Relaxed point defects in HgW7N28Si14 (P-6)

Each is one defect in a periodic cell, named by the atoms that it adds and removes. Nearby atoms may have rearranged, and its site needn't be the most stable one. Unless it was free, the lattice is the bulk crystal's, which may come from another functional.

One W vacancy (Hg3N84Si42W20, charge -2, atomic moments summing to 1.8 μB), loosely relaxed in r2SCAN+rVV10:
149
Lattice="0 0 13.0496 11.4785 6.6271 0 0 13.2543 0" pbc="T T T"
N 2.76 3.445 1.236
N 2.189 6.308 1.249
N 4.371 8.218 1.249
N 3.839 11.078 1.238
N 6.087 12.854 1.247
N 3.171 13.861 1.247
N 8.164 14.825 1.236
N 5.503 15.888 1.248
N 0.531 1.571 1.25
N 0.012 4.414 1.252
N 7.658 4.437 1.254
N 4.925 5.389 1.251
N 9.83 6.308 1.256
N 7.11 7.266 1.256
N 9.299 9.147 1.256
N 1.64 9.154 1.25
N 6.574 10.084 1.252
N 1.071 11.983 1.251
N 8.765 11.976 1.25
N 10.932 13.885 1.25
N 10.377 16.716 1.25
Si 6.017 12.934 2.932
Si 3.276 13.883 2.933
Si 5.467 15.786 2.935
Si 0.552 1.568 2.983
Si 2.747 3.455 2.963
Si 0.008 4.412 2.982
Si 7.643 4.419 2.988
Si 4.927 5.363 2.982
Si 2.189 6.308 2.978
Si 9.836 6.308 2.986
Si 7.108 7.261 2.987
Si 4.375 8.214 2.978
Si 1.64 9.156 2.979
Si 9.295 9.15 2.987
Si 6.565 10.104 2.985
Si 3.832 11.062 2.965
Si 1.092 11.995 2.982
Si 8.744 11.986 2.983
Si 10.93 13.883 2.979
Si 8.181 14.828 2.962
Si 10.377 16.72 2.98
N 1.101 3.151 3.475
N 6.014 4.116 3.514
N 3.28 5.044 3.466
N 0.549 5.995 3.48
N 8.198 5.998 3.491
N 5.466 6.951 3.478
N 2.733 7.89 3.472
N 10.384 7.886 3.481
N 0 8.834 3.48
N 7.657 8.835 3.49
N 4.919 9.79 3.475
N 2.19 10.731 3.474
N 9.848 10.726 3.485
N 7.117 11.667 3.507
N 4.377 12.63 3.465
N 1.63 13.563 3.506
N 9.29 13.571 3.465
N 6.551 14.515 3.458
N 3.832 15.456 3.465
N 8.739 16.404 3.475
N 10.926 18.295 3.478
Hg 3.825 6.613 6.522
Hg 7.647 13.293 6.522
Hg 11.463 19.87 6.522
N 6.015 4.117 9.529
N 7.117 11.668 9.537
N 1.63 13.564 9.538
N 1.101 3.151 9.569
N 3.28 5.045 9.577
N 0.549 5.996 9.563
N 8.199 5.999 9.553
N 5.466 6.952 9.565
N 2.733 7.891 9.57
N 10.385 7.887 9.562
N 0 8.835 9.564
N 7.657 8.837 9.554
N 4.919 9.79 9.568
N 2.19 10.732 9.57
N 9.848 10.727 9.558
N 4.378 12.631 9.578
N 9.291 13.572 9.578
N 6.551 14.516 9.585
N 3.832 15.456 9.579
N 8.739 16.405 9.569
N 10.926 18.296 9.566
Si 0.552 1.569 10.061
Si 2.747 3.456 10.08
Si 0.008 4.413 10.061
Si 7.643 4.42 10.056
Si 4.927 5.364 10.061
Si 2.19 6.308 10.066
Si 9.836 6.309 10.057
Si 7.108 7.262 10.056
Si 4.375 8.215 10.065
Si 1.64 9.157 10.064
Si 9.296 9.151 10.056
Si 6.566 10.105 10.058
Si 3.833 11.063 10.078
Si 1.092 11.996 10.061
Si 8.744 11.987 10.061
Si 6.018 12.935 10.111
Si 3.277 13.883 10.11
Si 10.93 13.884 10.064
Si 8.181 14.829 10.081
Si 5.467 15.787 10.108
Si 10.377 16.721 10.064
N 0.531 1.571 11.793
N 2.759 3.446 11.807
N 0.012 4.414 11.791
N 7.658 4.438 11.789
N 4.925 5.39 11.793
N 2.189 6.309 11.794
N 9.83 6.309 11.788
N 7.111 7.267 11.787
N 4.371 8.218 11.794
N 9.299 9.147 11.787
N 1.64 9.154 11.793
N 6.574 10.084 11.791
N 3.839 11.078 11.806
N 1.071 11.983 11.793
N 8.765 11.976 11.793
N 6.087 12.854 11.797
N 3.171 13.861 11.797
N 10.932 13.885 11.793
N 8.164 14.825 11.808
N 5.503 15.889 11.795
N 10.377 16.716 11.793
W 2.192 1.839 13.047
W 4.43 3.781 13.046
W 1.656 4.716 13.046
W 6.565 5.697 13.046
W 3.825 6.637 13.047
W 11.46 6.62 13.047
W 1.095 7.572 13.046
W 8.747 7.574 13.047
W 6.014 8.522 13.046
W 3.282 9.489 13.047
W 10.937 9.466 13.047
W 0.54 10.408 13.047
W 8.213 10.401 13.047
W 5.514 11.388 13.047
W 10.396 12.304 13.047
W 2.712 12.353 13.047
W 7.621 13.212 13.047
W 9.818 15.138 13.046
W 7.057 16.123 13.047
W 9.29 17.985 13.047

One W vacancy (Hg3N84Si42W20, charge -6), loosely relaxed in r2SCAN+rVV10:
149
Lattice="0 0 13.0496 11.4785 6.6271 0 0 13.2543 0" pbc="T T T"
N 0.539 1.573 1.261
N 2.729 3.475 1.259
N 0.001 4.413 1.258
N 7.651 4.428 1.26
N 4.926 5.377 1.26
N 2.188 6.315 1.252
N 9.831 6.312 1.259
N 7.11 7.266 1.261
N 4.378 8.207 1.254
N 9.297 9.146 1.261
N 1.636 9.152 1.253
N 6.569 10.093 1.262
N 3.825 11.039 1.26
N 1.084 11.991 1.256
N 8.754 11.98 1.26
N 6.052 12.893 1.254
N 3.226 13.875 1.253
N 10.935 13.88 1.253
N 8.206 14.832 1.258
N 5.484 15.836 1.253
N 10.382 16.728 1.254
Si 6 12.951 2.904
Si 3.3 13.888 2.904
Si 5.459 15.763 2.905
Si 0.56 1.564 2.979
Si 2.746 3.455 2.968
Si 0.004 4.408 2.977
Si 7.635 4.412 2.98
Si 4.931 5.353 2.977
Si 2.193 6.307 2.97
Si 9.835 6.309 2.981
Si 7.109 7.261 2.984
Si 4.38 8.213 2.973
Si 9.295 9.15 2.984
Si 1.639 9.16 2.971
Si 6.565 10.114 2.981
Si 3.832 11.062 2.969
Si 1.099 12.005 2.974
Si 8.732 11.986 2.979
Si 10.927 13.881 2.972
Si 8.181 14.828 2.967
Si 10.375 16.725 2.973
N 3.823 2.212 3.501
N 1.093 3.153 3.496
N 6.015 4.115 3.533
N 3.28 5.052 3.486
N 0.55 5.994 3.489
N 8.199 5.999 3.503
N 5.468 6.95 3.494
N 2.732 7.892 3.48
N 10.382 7.886 3.497
N 7.657 8.834 3.505
N 4.921 9.781 3.495
N 2.182 10.727 3.493
N 9.846 10.724 3.501
N 7.115 11.667 3.529
N 4.371 12.617 3.501
N 1.629 13.564 3.526
N 9.297 13.566 3.484
N 6.564 14.518 3.495
N 11.476 15.46 3.487
N 8.745 16.41 3.494
N 10.926 18.298 3.489
Hg 3.826 6.614 6.522
Hg 0.008 13.242 6.519
Hg 7.662 13.263 6.522
N 3.824 2.213 9.542
N 1.093 3.154 9.548
N 6.015 4.116 9.51
N 8.199 6 9.54
N 5.468 6.951 9.549
N 10.382 7.887 9.546
N 7.658 8.836 9.538
N 4.921 9.783 9.548
N 9.846 10.726 9.542
N 7.115 11.669 9.515
N 4.372 12.618 9.542
N 1.629 13.566 9.518
N 6.564 14.519 9.548
N 8.745 16.411 9.55
N 3.28 5.053 9.557
N 0.551 5.995 9.554
N 2.732 7.893 9.562
N 2.182 10.729 9.551
N 9.297 13.568 9.559
N 11.477 15.462 9.556
N 10.926 18.299 9.554
Si 0.56 1.566 10.065
Si 2.746 3.456 10.075
Si 0.004 4.409 10.066
Si 7.635 4.414 10.063
Si 4.931 5.354 10.066
Si 2.193 6.308 10.073
Si 9.835 6.31 10.062
Si 7.109 7.262 10.059
Si 4.38 8.214 10.071
Si 1.639 9.161 10.072
Si 9.295 9.151 10.059
Si 6.565 10.115 10.062
Si 3.832 11.064 10.074
Si 1.099 12.006 10.07
Si 8.732 11.988 10.065
Si 6.001 12.953 10.14
Si 3.3 13.889 10.139
Si 10.927 13.882 10.071
Si 8.181 14.829 10.077
Si 5.459 15.764 10.139
Si 10.375 16.726 10.07
N 0.539 1.573 11.783
N 2.729 3.476 11.784
N 0.001 4.413 11.786
N 7.651 4.429 11.783
N 4.926 5.377 11.783
N 2.188 6.315 11.791
N 9.831 6.312 11.785
N 7.11 7.266 11.782
N 4.378 8.207 11.789
N 9.297 9.146 11.782
N 1.636 9.153 11.79
N 6.569 10.094 11.782
N 3.825 11.04 11.784
N 1.084 11.991 11.788
N 8.753 11.981 11.783
N 6.052 12.893 11.79
N 3.226 13.875 11.791
N 10.935 13.88 11.79
N 8.206 14.833 11.786
N 5.485 15.837 11.791
N 10.381 16.728 11.789
W 2.227 1.878 13.046
W 4.382 3.749 13.047
W 1.648 4.725 13.047
W 6.56 5.685 13.047
W 3.836 6.623 13.046
W 11.476 6.626 13.047
W 1.091 7.574 13.046
W 8.746 7.575 13.047
W 6.02 8.531 13.046
W 3.283 9.479 13.047
W 10.939 9.457 13.046
W 0.546 10.421 13.046
W 8.203 10.412 13.046
W 5.462 11.402 13.046
W 2.767 12.336 13.048
W 10.38 12.299 13.047
W 7.614 13.265 13.047
W 9.829 15.146 13.048
W 7.073 16.067 13.048
W 9.279 17.987 13.047

One W vacancy (Hg3N84Si42W20, charge -1, atomic moments summing to 0.9 μB), loosely relaxed in r2SCAN+rVV10:
149
Lattice="0 0 13.0496 11.4785 6.6271 0 0 13.2543 0" pbc="T T T"
N 0.53 1.573 1.248
N 2.756 3.435 1.233
N 2.19 6.312 1.249
N 4.37 8.223 1.248
N 1.646 9.158 1.249
N 3.846 11.106 1.227
N 1.064 11.983 1.248
N 8.766 11.979 1.247
N 10.933 13.887 1.249
N 8.167 14.818 1.236
N 5.495 15.876 1.243
N 0.016 4.415 1.25
N 7.656 4.435 1.254
N 4.926 5.39 1.25
N 9.829 6.308 1.255
N 7.11 7.265 1.256
N 9.3 9.147 1.256
N 6.58 10.08 1.25
N 6.089 12.835 1.253
N 3.15 13.846 1.256
N 10.375 16.717 1.25
Si 6.018 12.93 2.946
Si 3.272 13.88 2.95
Si 5.465 15.782 2.942
Si 0.55 1.569 2.986
Si 2.745 3.455 2.967
Si 0.009 4.413 2.983
Si 7.644 4.418 2.99
Si 4.925 5.364 2.984
Si 2.19 6.309 2.98
Si 9.834 6.308 2.988
Si 7.108 7.26 2.989
Si 4.374 8.215 2.98
Si 1.642 9.157 2.981
Si 9.295 9.151 2.989
Si 6.567 10.103 2.988
Si 3.834 11.066 2.963
Si 1.089 11.995 2.986
Si 8.746 11.987 2.984
Si 10.933 13.884 2.981
Si 8.184 14.827 2.968
Si 10.378 16.719 2.982
N 1.101 3.15 3.472
N 6.012 4.111 3.505
N 3.28 5.042 3.462
N 0.55 5.995 3.478
N 8.197 5.997 3.489
N 5.465 6.951 3.475
N 2.733 7.891 3.47
N 10.384 7.886 3.477
N 0.002 8.836 3.477
N 7.656 8.835 3.487
N 4.919 9.793 3.467
N 2.193 10.734 3.466
N 9.848 10.727 3.48
N 7.119 11.666 3.506
N 4.378 12.631 3.47
N 1.626 13.563 3.508
N 9.292 13.571 3.464
N 6.551 14.513 3.454
N 3.83 15.453 3.462
N 8.739 16.403 3.473
N 10.925 18.295 3.475
Hg 3.824 6.611 6.522
Hg 7.649 13.295 6.522
Hg 11.46 19.868 6.522
N 6.012 4.112 9.538
N 7.119 11.667 9.538
N 1.626 13.564 9.536
N 1.101 3.151 9.572
N 3.28 5.043 9.581
N 0.55 5.996 9.565
N 8.197 5.997 9.555
N 5.465 6.952 9.568
N 2.734 7.892 9.572
N 10.384 7.887 9.566
N 0.002 8.836 9.566
N 7.656 8.836 9.557
N 4.919 9.794 9.577
N 2.193 10.734 9.578
N 9.848 10.728 9.563
N 4.378 12.632 9.574
N 9.292 13.572 9.579
N 6.551 14.514 9.589
N 3.83 15.454 9.581
N 8.739 16.404 9.57
N 10.926 18.296 9.569
Si 0.55 1.57 10.057
Si 2.745 3.456 10.076
Si 0.009 4.414 10.06
Si 7.644 4.419 10.054
Si 4.925 5.365 10.059
Si 2.19 6.309 10.063
Si 9.834 6.309 10.056
Si 7.108 7.261 10.054
Si 4.374 8.215 10.064
Si 1.642 9.157 10.063
Si 9.295 9.152 10.055
Si 6.567 10.104 10.055
Si 3.834 11.067 10.08
Si 1.09 11.996 10.057
Si 8.746 11.987 10.059
Si 6.018 12.931 10.098
Si 3.272 13.88 10.094
Si 10.933 13.885 10.062
Si 8.184 14.828 10.075
Si 5.465 15.783 10.101
Si 10.378 16.719 10.061
N 0.53 1.573 11.796
N 2.756 3.435 11.81
N 0.016 4.415 11.793
N 7.656 4.435 11.79
N 4.926 5.391 11.793
N 2.191 6.312 11.795
N 9.829 6.308 11.788
N 7.11 7.265 11.788
N 4.37 8.223 11.795
N 9.3 9.147 11.788
N 1.646 9.158 11.795
N 6.58 10.08 11.793
N 3.847 11.106 11.817
N 1.064 11.983 11.795
N 8.766 11.98 11.796
N 6.089 12.835 11.791
N 3.15 13.846 11.787
N 10.933 13.887 11.794
N 8.167 14.818 11.807
N 5.495 15.877 11.8
N 10.376 16.717 11.793
W 2.182 1.845 13.046
W 4.439 3.786 13.046
W 1.662 4.72 13.046
W 6.565 5.698 13.047
W 3.825 6.64 13.047
W 11.457 6.622 13.047
W 1.096 7.577 13.046
W 8.746 7.573 13.047
W 6.014 8.52 13.047
W 3.289 9.502 13.047
W 10.935 9.467 13.047
W 0.538 10.403 13.047
W 8.219 10.4 13.047
W 5.548 11.389 13.047
W 10.399 12.304 13.046
W 2.685 12.375 13.047
W 7.633 13.221 13.047
W 9.82 15.142 13.046
W 7.058 16.121 13.047
W 9.288 17.984 13.047

One W vacancy (Hg3N84Si42W20, charge -3, atomic moments summing to 0.9 μB), loosely relaxed in r2SCAN+rVV10:
149
Lattice="0 0 13.0496 11.4785 6.6271 0 0 13.2543 0" pbc="T T T"
N 2.749 3.448 1.239
N 3.836 11.076 1.239
N 6.068 12.858 1.24
N 8.192 14.826 1.246
N 5.486 15.865 1.237
N 0.53 1.574 1.251
N 0.01 4.415 1.253
N 7.655 4.43 1.256
N 4.926 5.389 1.254
N 2.19 6.311 1.25
N 9.829 6.308 1.256
N 7.11 7.265 1.257
N 4.374 8.216 1.251
N 9.298 9.148 1.258
N 1.643 9.155 1.25
N 6.577 10.083 1.255
N 1.072 11.985 1.251
N 8.763 11.982 1.253
N 3.164 13.855 1.252
N 10.938 13.882 1.251
N 10.38 16.721 1.251
Si 6.014 12.935 2.919
Si 3.275 13.881 2.929
Si 5.464 15.781 2.919
Si 0.552 1.568 2.981
Si 2.746 3.454 2.96
Si 0.007 4.411 2.98
Si 7.642 4.416 2.984
Si 4.927 5.361 2.98
Si 2.191 6.307 2.976
Si 9.834 6.308 2.984
Si 7.108 7.261 2.986
Si 4.377 8.214 2.977
Si 1.641 9.157 2.976
Si 9.295 9.151 2.986
Si 6.566 10.106 2.984
Si 3.833 11.064 2.961
Si 1.092 11.998 2.98
Si 8.743 11.988 2.98
Si 10.931 13.883 2.977
Si 8.185 14.828 2.964
Si 10.377 16.721 2.978
N 1.099 3.151 3.479
N 6.013 4.112 3.511
N 3.28 5.044 3.47
N 0.551 5.994 3.483
N 8.198 5.998 3.494
N 5.467 6.951 3.483
N 2.734 7.891 3.474
N 10.383 7.886 3.484
N 0.001 8.835 3.481
N 7.657 8.835 3.494
N 4.92 9.789 3.478
N 2.189 10.732 3.476
N 9.847 10.726 3.489
N 7.116 11.669 3.508
N 4.376 12.629 3.471
N 1.625 13.563 3.514
N 9.295 13.569 3.474
N 6.553 14.515 3.456
N 3.829 15.455 3.467
N 8.741 16.406 3.482
N 10.925 18.296 3.48
Hg 3.824 6.614 6.522
Hg 7.64 13.3 6.522
Hg 11.46 19.869 6.522
N 6.013 4.113 9.532
N 8.198 5.999 9.549
N 7.657 8.836 9.549
N 7.117 11.67 9.536
N 1.626 13.565 9.529
N 1.099 3.152 9.564
N 3.28 5.045 9.573
N 0.551 5.995 9.56
N 5.467 6.952 9.56
N 2.734 7.892 9.568
N 10.383 7.887 9.559
N 0.001 8.836 9.562
N 4.92 9.79 9.566
N 2.189 10.733 9.568
N 9.847 10.727 9.554
N 4.376 12.63 9.573
N 9.295 13.57 9.569
N 6.553 14.516 9.587
N 3.829 15.456 9.577
N 8.742 16.407 9.561
N 10.925 18.298 9.564
Si 0.552 1.569 10.063
Si 2.746 3.455 10.083
Si 0.007 4.412 10.063
Si 7.642 4.417 10.06
Si 4.927 5.362 10.064
Si 2.191 6.308 10.067
Si 9.834 6.309 10.059
Si 7.109 7.262 10.058
Si 4.377 8.215 10.066
Si 1.642 9.158 10.067
Si 9.295 9.152 10.057
Si 6.566 10.107 10.06
Si 3.833 11.065 10.082
Si 1.092 11.999 10.064
Si 8.743 11.989 10.064
Si 6.014 12.936 10.124
Si 3.275 13.882 10.115
Si 10.932 13.884 10.066
Si 8.185 14.829 10.08
Si 5.464 15.782 10.124
Si 10.377 16.722 10.066
N 0.53 1.574 11.792
N 2.749 3.448 11.804
N 0.01 4.415 11.79
N 7.655 4.43 11.787
N 4.926 5.39 11.789
N 2.19 6.311 11.793
N 9.829 6.309 11.788
N 7.11 7.265 11.787
N 4.374 8.216 11.792
N 9.298 9.148 11.786
N 1.643 9.155 11.793
N 6.577 10.084 11.788
N 3.836 11.077 11.804
N 1.072 11.986 11.793
N 8.763 11.982 11.791
N 6.068 12.859 11.803
N 3.164 13.856 11.791
N 10.938 13.883 11.792
N 8.192 14.826 11.797
N 5.486 15.865 11.806
N 10.38 16.722 11.792
W 2.197 1.847 13.047
W 4.433 3.773 13.047
W 1.655 4.721 13.046
W 6.564 5.691 13.047
W 3.827 6.635 13.046
W 11.463 6.622 13.047
W 1.097 7.575 13.046
W 8.746 7.575 13.047
W 6.017 8.525 13.046
W 3.288 9.489 13.046
W 10.935 9.466 13.047
W 0.543 10.41 13.047
W 8.212 10.406 13.046
W 5.518 11.395 13.047
W 10.392 12.303 13.046
W 2.721 12.355 13.047
W 7.625 13.244 13.047
W 9.83 15.142 13.047
W 7.072 16.088 13.047
W 9.283 17.984 13.047

One W vacancy (Hg3N84Si42W20, charge -5, atomic moments summing to 0.8 μB), loosely relaxed in r2SCAN+rVV10:
149
Lattice="0 0 13.0496 11.4785 6.6271 0 0 13.2543 0" pbc="T T T"
N 6.062 12.882 1.246
N 3.212 13.871 1.246
N 8.197 14.83 1.25
N 5.49 15.85 1.246
N 0.536 1.574 1.257
N 2.735 3.469 1.253
N 0.002 4.415 1.256
N 7.654 4.432 1.259
N 4.925 5.38 1.257
N 2.187 6.313 1.252
N 9.831 6.31 1.257
N 7.111 7.267 1.26
N 4.375 8.208 1.253
N 9.298 9.146 1.26
N 1.638 9.152 1.253
N 6.57 10.089 1.259
N 3.828 11.047 1.254
N 1.08 11.988 1.254
N 8.758 11.978 1.258
N 10.935 13.882 1.253
N 10.382 16.724 1.253
Si 6.009 12.943 2.906
Si 3.289 13.885 2.907
Si 5.463 15.774 2.907
Si 0.557 1.566 2.978
Si 2.746 3.455 2.964
Si 0.005 4.409 2.978
Si 7.638 4.415 2.981
Si 4.929 5.356 2.977
Si 2.192 6.307 2.972
Si 9.835 6.309 2.981
Si 7.109 7.262 2.984
Si 4.378 8.213 2.974
Si 9.295 9.15 2.984
Si 1.64 9.159 2.973
Si 6.564 10.11 2.981
Si 3.833 11.062 2.966
Si 1.097 12.001 2.974
Si 8.736 11.987 2.978
Si 10.928 13.882 2.973
Si 8.181 14.828 2.961
Si 10.376 16.723 2.974
N 1.095 3.152 3.491
N 6.015 4.115 3.526
N 3.28 5.049 3.482
N 0.55 5.994 3.487
N 8.198 5.999 3.5
N 5.468 6.95 3.49
N 2.733 7.891 3.478
N 10.383 7.885 3.493
N 7.658 8.835 3.501
N 4.92 9.783 3.49
N 2.185 10.728 3.488
N 9.846 10.725 3.497
N 7.116 11.667 3.52
N 4.374 12.623 3.484
N 1.629 13.564 3.518
N 9.295 13.568 3.479
N 6.558 14.516 3.477
N 3.827 15.462 3.484
N 11.477 15.461 3.486
N 8.743 16.408 3.488
N 10.926 18.298 3.487
Hg 3.824 6.614 6.522
Hg 0.001 13.243 6.521
Hg 7.644 13.287 6.521
N 6.015 4.116 9.518
N 8.199 6 9.544
N 7.658 8.836 9.542
N 9.846 10.726 9.546
N 7.116 11.668 9.523
N 1.63 13.566 9.525
N 1.095 3.153 9.553
N 3.28 5.05 9.562
N 0.55 5.995 9.556
N 5.468 6.951 9.553
N 2.733 7.893 9.564
N 10.383 7.886 9.551
N 4.92 9.785 9.553
N 2.185 10.73 9.556
N 4.374 12.624 9.559
N 9.295 13.569 9.563
N 6.558 14.517 9.566
N 3.828 15.463 9.559
N 11.477 15.462 9.558
N 8.743 16.409 9.555
N 10.926 18.299 9.557
Si 0.557 1.568 10.066
Si 2.746 3.456 10.08
Si 0.005 4.41 10.065
Si 7.638 4.416 10.063
Si 4.929 5.357 10.067
Si 2.192 6.308 10.071
Si 9.835 6.31 10.062
Si 7.109 7.263 10.059
Si 4.379 8.214 10.07
Si 1.64 9.16 10.07
Si 9.295 9.151 10.059
Si 6.564 10.111 10.063
Si 3.833 11.064 10.078
Si 1.097 12.003 10.069
Si 8.736 11.988 10.066
Si 6.009 12.944 10.137
Si 3.289 13.886 10.137
Si 10.928 13.883 10.07
Si 8.181 14.829 10.082
Si 5.463 15.775 10.136
Si 10.376 16.725 10.07
N 0.536 1.574 11.786
N 2.735 3.47 11.79
N 0.002 4.415 11.787
N 7.654 4.432 11.785
N 4.925 5.381 11.786
N 2.187 6.313 11.792
N 9.831 6.31 11.786
N 7.111 7.267 11.784
N 4.375 8.208 11.79
N 9.298 9.146 11.784
N 1.638 9.152 11.791
N 6.57 10.089 11.784
N 3.828 11.047 11.79
N 1.08 11.989 11.789
N 8.758 11.978 11.786
N 6.062 12.882 11.797
N 3.212 13.871 11.798
N 10.936 13.882 11.791
N 8.197 14.83 11.793
N 5.49 15.85 11.797
N 10.382 16.725 11.791
W 2.22 1.866 13.046
W 4.394 3.755 13.046
W 1.649 4.723 13.047
W 6.562 5.689 13.047
W 3.831 6.625 13.047
W 11.472 6.625 13.047
W 1.093 7.574 13.046
W 8.747 7.574 13.047
W 6.016 8.528 13.047
W 3.284 9.481 13.046
W 10.939 9.462 13.046
W 0.547 10.417 13.047
W 8.206 10.408 13.047
W 5.475 11.398 13.047
W 2.754 12.341 13.047
W 10.384 12.303 13.047
W 7.615 13.249 13.046
W 9.827 15.144 13.046
W 7.068 16.083 13.046
W 9.282 17.984 13.047

One Si vacancy (Hg3N84Si41W21, charge -2), loosely relaxed in r2SCAN+rVV10:
149
Lattice="0 0 13.0496 11.4785 6.6271 0 0 13.2543 0" pbc="T T T"
W 0.006 0.014 0.039
W 2.159 1.877 0.04
W 4.365 3.772 0.017
W 1.634 4.718 0.028
W 6.561 5.672 0.005
W 3.825 6.616 0.01
W 1.087 7.559 0.005
W 8.748 7.566 0.028
W 6.01 8.512 0.01
W 10.945 9.441 0.039
W 3.273 9.459 0.011
W 0.542 10.408 0.017
W 8.201 10.403 0.016
W 5.458 11.353 0.005
W 2.724 12.301 0.029
W 10.387 12.292 0.014
W 4.91 14.192 0.013
W 9.29 17.981 0.014
N 0.543 1.569 1.236
N 6.024 12.93 1.247
N 10.92 13.889 1.249
N 8.196 14.823 1.248
N 7.642 17.648 1.25
N 2.727 3.462 1.292
N 0.003 4.41 1.293
N 4.932 5.358 1.254
N 2.185 6.304 1.264
N 9.832 6.306 1.291
N 7.101 7.249 1.266
N 4.369 8.196 1.263
N 1.631 9.127 1.256
N 9.289 9.14 1.293
N 6.544 10.1 1.255
N 3.823 11.033 1.267
N 1.091 11.983 1.294
N 8.745 11.987 1.258
N 3.275 13.869 1.292
N 5.466 15.765 1.259
N 10.377 16.715 1.261
Si 2.742 3.502 3.043
Si 0.022 4.454 3.045
Si 4.942 5.371 2.986
Si 2.187 6.298 3.006
Si 9.782 6.299 3.043
Si 7.103 7.254 3.009
Si 4.369 8.196 3
Si 1.637 9.112 2.99
Si 9.244 9.132 3.045
Si 6.527 10.1 2.989
Si 3.817 11.032 3.011
Si 1.12 11.949 3.046
Si 8.761 11.973 2.993
Si 6.043 12.918 2.979
Si 3.304 13.83 3.043
Si 10.921 13.91 2.981
Si 8.196 14.823 2.981
Si 5.445 15.757 2.994
Si 10.379 16.735 2.997
Si 7.623 17.636 2.983
N 5.995 4.075 3.484
N 3.338 5.091 3.478
N 8.124 5.931 3.481
N 0.532 6.075 3.482
N 5.466 6.943 3.49
N 2.736 7.87 3.489
N 7.571 8.853 3.486
N 4.904 9.771 3.496
N 2.197 10.639 3.487
N 9.839 10.726 3.504
N 7.124 11.663 3.477
N 4.453 12.578 3.482
N 9.286 13.567 3.472
N 6.563 14.506 3.472
N 3.827 15.445 3.503
N 11.466 15.473 3.484
N 8.736 16.392 3.48
N 10.92 18.294 3.503
N 1.23 3.543 3.746
N 9.966 7.802 3.745
N 1.911 13.24 3.746
Hg 0.542 1.567 3.892
Hg 3.792 6.566 6.509
Hg 7.642 13.231 6.506
N 1.09 3.147 9.576
N 6.009 4.093 9.569
N 3.276 5.035 9.586
N 0.544 5.984 9.575
N 8.198 5.988 9.576
N 5.465 6.934 9.582
N 2.728 7.879 9.582
N 10.38 7.88 9.577
N 7.651 8.828 9.577
N 4.914 9.774 9.573
N 2.18 10.722 9.577
N 9.837 10.718 9.579
N 7.102 11.666 9.577
N 4.366 12.615 9.575
N 1.636 13.558 9.577
N 9.29 13.559 9.572
N 6.552 14.509 9.572
N 3.819 15.453 9.58
N 11.474 15.454 9.57
N 8.743 16.401 9.564
N 10.929 18.297 9.58
Si 0.543 1.568 10.078
Si 2.726 3.458 10.093
Si 4.916 5.354 10.077
Si 2.182 6.299 10.08
Si 9.837 6.305 10.091
Si 7.107 7.251 10.08
Si 4.369 8.196 10.077
Si 1.634 9.144 10.077
Si 9.291 9.142 10.091
Si 6.556 10.088 10.077
Si 3.819 11.037 10.077
Si 11.477 11.033 10.089
Si 1.089 11.985 10.091
Si 8.744 11.98 10.075
Si 6.006 12.929 10.072
Si 3.272 13.876 10.09
Si 10.93 13.874 10.071
Si 8.195 14.823 10.064
Si 5.458 15.77 10.075
Si 10.382 16.719 10.073
Si 7.65 17.664 10.07
N 0.543 1.569 11.798
N 2.723 3.456 11.819
N 0.001 4.401 11.815
N 4.917 5.352 11.804
N 2.184 6.295 11.807
N 9.84 6.309 11.817
N 7.109 7.253 11.807
N 4.369 8.196 11.804
N 1.634 9.144 11.804
N 9.296 9.14 11.817
N 6.557 10.089 11.804
N 3.816 11.038 11.805
N 1.088 11.988 11.818
N 8.747 11.978 11.802
N 6.006 12.931 11.798
N 3.268 13.875 11.816
N 10.928 13.873 11.797
N 8.196 14.823 11.79
N 5.457 15.769 11.801
N 10.384 16.722 11.8
N 7.652 17.664 11.796
W 7.652 13.245 13.047
W 9.834 15.142 13.047
W 7.101 16.082 13.047
